Relaxed point defects in MgSiO3 (C2/c)

Each is one defect in a periodic cell, named by the atoms that it adds and removes. Nearby atoms may have rearranged, and its site needn't be the most stable one. Unless it was free, the lattice is the bulk crystal's, which may come from another functional.

One interstitial Cl atom (ClMg16O48Si16, charge -1), loosely relaxed in r2SCAN:
81
Lattice="-8.2978 0 -4.9014 2.1842 0 -9.747 1.0921 -8.8179 -4.8735" pbc="T T T"
O -4.503 -8.1 -16.453
Si -2.843 -8.361 -16.155
Mg -5.753 -6.484 -15.849
O -1.253 -8.637 -15.749
Si 0.396 -8.072 -15.642
Cl -2.73 -6.488 -15.196
O -4.808 -3.898 -14.247
O -5.192 -0.852 -14.041
O -0.014 -8.079 -13.898
O -5.191 -6.445 -13.936
O -0.415 -5.169 -13.913
Si 1.17 -5.158 -13.544
Mg 2.947 -7.971 -13.411
Mg -1.722 -3.513 -13.392
Mg -1.501 -6.785 -13.212
Si -4.55 -5.184 -13.202
O -2.983 -1.984 -12.884
O 1.784 -6.391 -12.762
O -2.963 -5.185 -12.82
O -3.299 -8.274 -12.613
O 1.413 -3.83 -12.553
O -5.369 -4.905 -11.786
O -5.718 -2.364 -11.61
O -5.729 -7.956 -11.484
O -1.01 -3.565 -11.492
O -0.947 -6.673 -11.386
Si -4.136 -7.98 -11.184
Si 0.568 -3.591 -11.122
Mg -2.199 -1.864 -10.987
Mg -2.281 -5.185 -10.921
Mg -6.862 -0.83 -10.942
Si -5.084 -3.574 -10.815
Si -0.368 -7.987 -10.705
O 1.221 -7.987 -10.407
O -3.508 -6.737 -10.417
O -3.505 -3.547 -10.449
O 1.152 -2.338 -10.358
O -4.202 -0.782 -10.171
O 0.853 -4.896 -10.115
O -5.915 -3.82 -9.382
O -1.226 -8.287 -9.313
O -6.295 -6.393 -9.154
O -1.555 -1.926 -9.068
O -1.567 -5.139 -9.034
O -6.349 -0.783 -8.947
Si 0.02 -5.174 -8.695
Si -4.763 -0.824 -8.659
Mg -2.802 -3.448 -8.56
Mg 1.868 -7.951 -8.486
Mg -2.847 -6.781 -8.528
Mg 1.864 -2.365 -8.527
Si -5.654 -5.154 -8.398
Si -0.931 -0.706 -8.251
O -4.514 -8.193 -8.044
O 0.591 -6.456 -7.957
O -4.072 -5.16 -8.014
O -4.114 -2.057 -7.89
O 0.645 -0.825 -7.91
O 0.342 -3.87 -7.686
O -6.498 -4.835 -6.985
O -1.792 -0.479 -6.82
O -2.072 -6.666 -6.681
O -2.04 -3.491 -6.654
O -6.811 -2.296 -6.643
Si -0.465 -3.548 -6.261
Mg -3.131 -5.069 -6.157
Mg 1.173 -6.47 -6.059
Mg -3.348 -1.936 -6.082
Si -6.184 -3.564 -5.933
O -4.597 -3.555 -5.563
O -0.086 -8.004 -5.532
O 0.123 -2.302 -5.491
O -4.916 -0.538 -5.397
O -0.226 -4.87 -5.25
O -2.601 -2.069 -4.261
Si -5.788 -0.788 -3.995
Mg 0.789 -2.378 -3.609
Si -1.99 -0.813 -3.491
O -0.411 -0.801 -3.169
O -2.678 -0.622 -2.053
Mg 0.118 -0.8 -1.226

One interstitial Cl atom (ClMg16O48Si16, charge +1), loosely relaxed in r2SCAN:
81
Lattice="-8.2978 0 -4.9014 2.1842 0 -9.747 1.0921 -8.8179 -4.8735" pbc="T T T"
Mg -5.239 -7.928 -18.32
O -2.14 -8.316 -17.48
O -4.33 -4.951 -16.689
O -4.557 -8.028 -16.402
Si -2.986 -8.039 -16.045
Mg -5.81 -6.467 -15.837
O -2.422 -6.78 -15.266
O -0.079 -7.967 -14.263
O -4.859 -3.901 -14.253
O -5.12 -6.497 -13.98
O -5.09 -0.756 -14.017
O -0.485 -5.226 -13.87
Mg -6.33 -8.063 -13.456
Si 1.082 -5.277 -13.463
Mg -6.213 -2.322 -13.511
Mg -1.761 -6.769 -13.382
Mg -1.688 -3.587 -13.406
Si -4.558 -5.212 -13.239
O -2.984 -5.198 -12.862
O -2.997 -2.095 -12.916
O 1.71 -6.544 -12.744
O -3.231 -8.327 -12.628
O 1.397 -3.958 -12.492
O -5.393 -4.95 -11.805
O -5.647 -8.06 -11.559
O -5.702 -2.377 -11.603
O -0.966 -6.709 -11.525
O -1.007 -3.557 -11.442
Si -4.072 -8.045 -11.203
Mg -6.887 -6.474 -11.051
Si 0.585 -3.63 -11.081
Mg -2.361 -1.999 -11.093
Mg -2.261 -5.261 -10.968
Si -0.374 -7.978 -10.772
Si -5.116 -3.63 -10.809
O 1.208 -8.036 -10.422
O -3.526 -6.766 -10.443
O -3.529 -3.592 -10.413
O 1.263 -2.346 -10.421
O -3.776 -0.554 -10.195
O 0.836 -4.945 -10.049
O -1.231 -8.333 -9.397
O -5.93 -3.895 -9.366
O -1.418 -1.503 -9.415
O -6.234 -6.478 -9.169
O -1.585 -5.384 -9.077
O -6.171 -0.878 -9.109
Si -4.589 -0.836 -8.751
Si -0.014 -5.442 -8.69
Mg -2.864 -6.88 -8.558
Cl -0.727 -2.829 -8.626
Mg -2.977 -3.78 -8.454
Si -5.69 -5.228 -8.37
Si -0.809 -0.363 -8.363
O 0.632 -6.7 -7.994
O -4.122 -5.299 -7.977
O -3.921 -2.078 -7.999
O 0.73 -0.626 -8.026
O 0.24 -4.271 -7.497
O -1.716 -0.401 -7.005
O -2.049 -6.671 -6.751
O -6.738 -2.354 -6.708
O -2.163 -3.705 -6.515
Mg -3.372 -5.31 -6.05
Si -0.592 -3.742 -6.116
Mg -3.374 -2.07 -6.069
Mg 1.354 -0.878 -6.104
Si -1.434 -7.918 -5.999
Si -6.201 -3.636 -5.939
O 0.126 -7.997 -5.587
O -4.627 -3.643 -5.568
O 0.076 -2.418 -5.54
O -4.852 -0.532 -5.316
O -0.25 -4.996 -5.108
O -2.629 -2.083 -4.219
Si -5.703 -0.787 -3.902
Mg 0.807 -2.433 -3.659
Si -2.014 -0.806 -3.497
O -0.43 -0.855 -3.158
O -2.845 -0.44 -2.089
Mg 0.281 -0.836 -1.266

One interstitial Cl atom (ClMg16O48Si16, charge +3), loosely relaxed in r2SCAN:
81
Lattice="-8.2978 0 -4.9014 2.1842 0 -9.747 1.0921 -8.8179 -4.8735" pbc="T T T"
Mg -5.259 -7.936 -18.304
O -4.327 -4.983 -16.683
O -4.531 -8.032 -16.403
Si -2.961 -8 -16.049
Mg -5.811 -6.498 -15.866
O -2.412 -6.742 -15.268
O -4.834 -3.958 -14.275
O -0.191 -8.195 -14.243
O -5.137 -6.516 -13.99
O -5.065 -0.678 -14.041
O -0.463 -5.232 -13.936
Si 1.119 -5.302 -13.609
Mg -1.744 -3.594 -13.481
Mg -6.368 -8.013 -13.442
Mg -1.75 -6.765 -13.389
Si -4.553 -5.269 -13.229
Mg -5.241 -2.401 -13.208
O -3.167 -2.05 -12.96
O -2.978 -5.195 -12.88
O 1.706 -6.532 -12.809
O -3.219 -8.262 -12.66
O 1.41 -3.958 -12.623
O -5.373 -4.89 -11.81
O -0.733 -0.543 -11.753
O -5.647 -7.995 -11.563
O -0.979 -6.695 -11.5
O -1.077 -3.601 -11.532
O -5.649 -2.331 -11.401
Si 0.486 -3.849 -11.312
Si -4.061 -7.974 -11.241
Mg -2.413 -1.973 -11.109
Mg -2.304 -5.253 -10.972
Mg -6.935 -0.845 -10.959
Si -0.417 -7.945 -10.692
Si -5.098 -3.653 -10.705
O 1.03 -2.328 -10.613
O 1.17 -8.011 -10.388
O -3.523 -6.725 -10.429
O -3.497 -3.587 -10.403
O 0.861 -4.971 -10.152
O -3.73 -0.534 -10.208
O -1.264 -8.279 -9.296
O -5.933 -3.916 -9.305
O -6.228 -6.502 -9.159
Cl 0.262 -2.65 -9.194
O -1.556 -5.208 -9.08
O -6.179 -0.832 -9.067
O -1.184 -1.916 -9.041
Si -4.588 -0.783 -8.767
Si 0.007 -5.34 -8.692
Mg -2.809 -6.809 -8.551
Mg -2.928 -3.713 -8.47
Si -5.666 -5.266 -8.351
Si -0.863 -0.394 -8.181
O 0.623 -6.594 -7.976
O -4.088 -5.271 -7.987
O -3.892 -2.021 -8.035
O 0.67 -0.52 -7.89
O -4.273 -8.253 -7.743
O 0.285 -4.106 -7.575
O -1.817 -0.427 -6.873
O -2.061 -6.726 -6.704
O -2.101 -3.603 -6.63
O -6.877 -2.383 -6.645
Si -0.544 -3.667 -6.194
Mg -7.953 -0.718 -6.176
Mg 1.343 -6.441 -6.11
Mg -3.351 -5.284 -6.092
Mg -3.333 -2.009 -6.104
Si -6.196 -3.661 -5.978
Si -1.494 -7.99 -5.948
O 0.075 -8.047 -5.559
O -4.623 -3.599 -5.624
O 0.076 -2.371 -5.523
O -4.824 -0.481 -5.371
O -0.222 -4.993 -5.244
O -2.703 -2.054 -4.199
Si -5.648 -0.641 -3.96
Mg 0.82 -2.394 -3.666
Si -2.061 -0.805 -3.452
O -0.478 -0.847 -3.103

One interstitial Cl atom (ClMg16O48Si16, atomic moments summing to 0.9 μB), loosely relaxed in r2SCAN:
81
Lattice="-8.2978 0 -4.9014 2.1842 0 -9.747 1.0921 -8.8179 -4.8735" pbc="T T T"
Mg -5.284 -7.854 -18.288
O -4.586 -7.936 -16.37
Si -3.009 -7.929 -16.006
Mg -5.834 -6.413 -15.736
O -2.409 -6.671 -15.252
O -4.805 -4.783 -14.84
O -0.165 -8.251 -14.239
O -0.402 -5.195 -13.939
O -5.116 -0.53 -13.926
O -5.062 -6.852 -13.8
Cl -4.464 -2.967 -13.648
Si 1.171 -5.176 -13.544
Mg -1.632 -6.786 -13.419
Mg -1.661 -3.564 -13.442
Si -4.485 -5.461 -13.316
O -2.92 -5.276 -12.914
O 1.76 -6.425 -12.759
O -2.781 -1.751 -12.778
O -3.225 -8.344 -12.572
O 1.437 -3.851 -12.548
O -5.354 -4.942 -11.95
O -5.688 -8.07 -11.511
O -0.961 -6.727 -11.531
O -0.969 -3.557 -11.516
O -5.757 -2.272 -11.531
Si -4.102 -8.003 -11.195
Si 0.608 -3.588 -11.124
Mg -2.236 -5.231 -11.007
Si -5.063 -3.592 -10.962
Mg -2.182 -1.956 -10.927
Si -0.405 -7.999 -10.764
O -3.478 -3.541 -10.578
O -3.507 -6.722 -10.457
O 1.171 -8.007 -10.391
O 1.182 -2.327 -10.333
O -3.817 -0.457 -10.16
O 0.862 -4.902 -10.119
O -5.856 -3.926 -9.567
O -1.233 -8.282 -9.331
O -6.145 -6.505 -9.265
O -1.525 -5.183 -9.096
O -1.498 -2.026 -9.077
O -6.233 -0.856 -9.065
Si 0.041 -5.194 -8.702
Si -4.651 -0.797 -8.736
Mg -2.749 -6.774 -8.573
Si -5.512 -5.219 -8.597
Mg -2.785 -3.551 -8.58
Mg -7.47 -2.431 -8.556
Mg 1.829 -8.087 -8.469
Mg 1.581 -2.305 -8.403
Si -0.979 -0.721 -8.329
O -3.962 -5.203 -8.123
O 0.627 -6.476 -7.974
O -4.043 -2.081 -8.014
O 0.592 -0.683 -7.946
O -4.332 -8.103 -7.693
O 0.327 -3.882 -7.681
O -6.374 -4.853 -7.298
O -1.812 -0.484 -6.905
O -2.055 -6.718 -6.688
O -6.782 -2.397 -6.684
O -2.073 -3.59 -6.648
Si -0.509 -3.595 -6.242
Mg 1.377 -6.449 -6.147
Mg -3.312 -5.236 -6.141
Si -6.12 -3.742 -6.122
Mg -3.35 -2.011 -6.133
Mg -7.997 -0.865 -6.063
Mg 1.351 -0.77 -6.043
Si -1.482 -7.983 -5.92
O -4.563 -3.644 -5.638
O 0.085 -7.974 -5.542
O 0.073 -2.309 -5.516
O -4.881 -0.458 -5.273
O -0.196 -4.893 -5.233
O -2.623 -2.053 -4.258
Si -5.721 -0.563 -3.844
Si -2.045 -0.799 -3.468
O -0.471 -0.843 -3.084
O -2.856 -0.496 -2.029

One interstitial Cl atom (ClMg16O48Si16, charge +2, atomic moments summing to 0.9 μB), loosely relaxed in r2SCAN:
81
Lattice="-8.2978 0 -4.9014 2.1842 0 -9.747 1.0921 -8.8179 -4.8735" pbc="T T T"
Mg -5.279 -7.955 -18.311
O -4.581 -8.061 -16.42
Si -3.004 -8.011 -16.041
Si 0.675 -8.019 -15.639
O -2.455 -6.738 -15.276
O -4.787 -3.957 -14.308
O -0.214 -8.262 -14.206
O -5.13 -6.517 -14.013
O -0.456 -5.266 -13.956
O -5.036 -0.699 -14.016
Si 1.135 -5.336 -13.664
Mg -1.73 -6.779 -13.404
Mg -1.717 -3.592 -13.439
Si -4.532 -5.266 -13.257
Mg -5.393 -2.458 -13.231
O -2.964 -5.219 -12.877
O -3.117 -2.077 -12.894
O 1.71 -6.568 -12.845
O 1.428 -4.028 -12.677
O -3.247 -8.269 -12.63
O -5.372 -4.866 -11.856
O -0.695 -0.558 -11.723
O -5.645 -7.975 -11.549
O -0.985 -6.711 -11.513
O -1.029 -3.616 -11.509
O -5.641 -2.307 -11.384
Si 0.547 -3.842 -11.314
Si -4.065 -7.98 -11.194
Mg 2.448 -6.492 -10.979
Mg -2.278 -5.255 -10.961
Mg -2.342 -2.012 -10.994
O 1.327 -2.469 -10.888
Si -0.446 -7.963 -10.695
Si -5.087 -3.648 -10.729
O 1.148 -8.023 -10.413
O -3.509 -6.727 -10.403
O -3.5 -3.622 -10.409
O -3.8 -0.519 -10.172
O 0.874 -4.94 -10.142
Cl 0.817 -1.846 -9.38
O -1.264 -8.261 -9.266
O -5.935 -3.934 -9.339
O -6.213 -6.515 -9.152
O -1.534 -5.214 -9.074
O -1.737 -1.977 -8.985
O -6.239 -0.817 -9.05
Si -4.659 -0.755 -8.757
Si 0.042 -5.223 -8.685
Mg 1.889 -7.967 -8.538
Mg -2.764 -6.796 -8.53
Mg -2.818 -3.674 -8.495
Si -5.636 -5.267 -8.371
Si -1.155 -0.653 -8.218
O 0.644 -6.507 -7.975
O -4.062 -5.25 -7.999
O -4.016 -2.043 -8
O 0.424 -0.703 -7.807
O -4.286 -8.269 -7.706
O 0.295 -3.966 -7.652
O -6.48 -4.974 -6.954
O -1.953 -0.463 -6.804
O -2.086 -6.76 -6.657
O -6.706 -2.354 -6.704
O -2.102 -3.612 -6.608
Si -0.516 -3.661 -6.258
Mg -7.898 -0.732 -6.202
Mg 1.316 -6.413 -6.105
Mg -3.344 -5.282 -6.1
Mg -3.31 -2.02 -6.059
Si -6.134 -3.67 -5.987
Mg 1.304 -0.882 -6.02
O -4.573 -3.614 -5.599
O 0.079 -8.007 -5.547
O 0.061 -2.395 -5.484
O -0.211 -5.019 -5.31
O -4.825 -0.488 -5.325
O -2.675 -2.049 -4.165
Si -5.63 -0.689 -3.897
Mg 0.775 -2.43 -3.652
Si -2.04 -0.789 -3.427
O -0.446 -0.784 -3.132
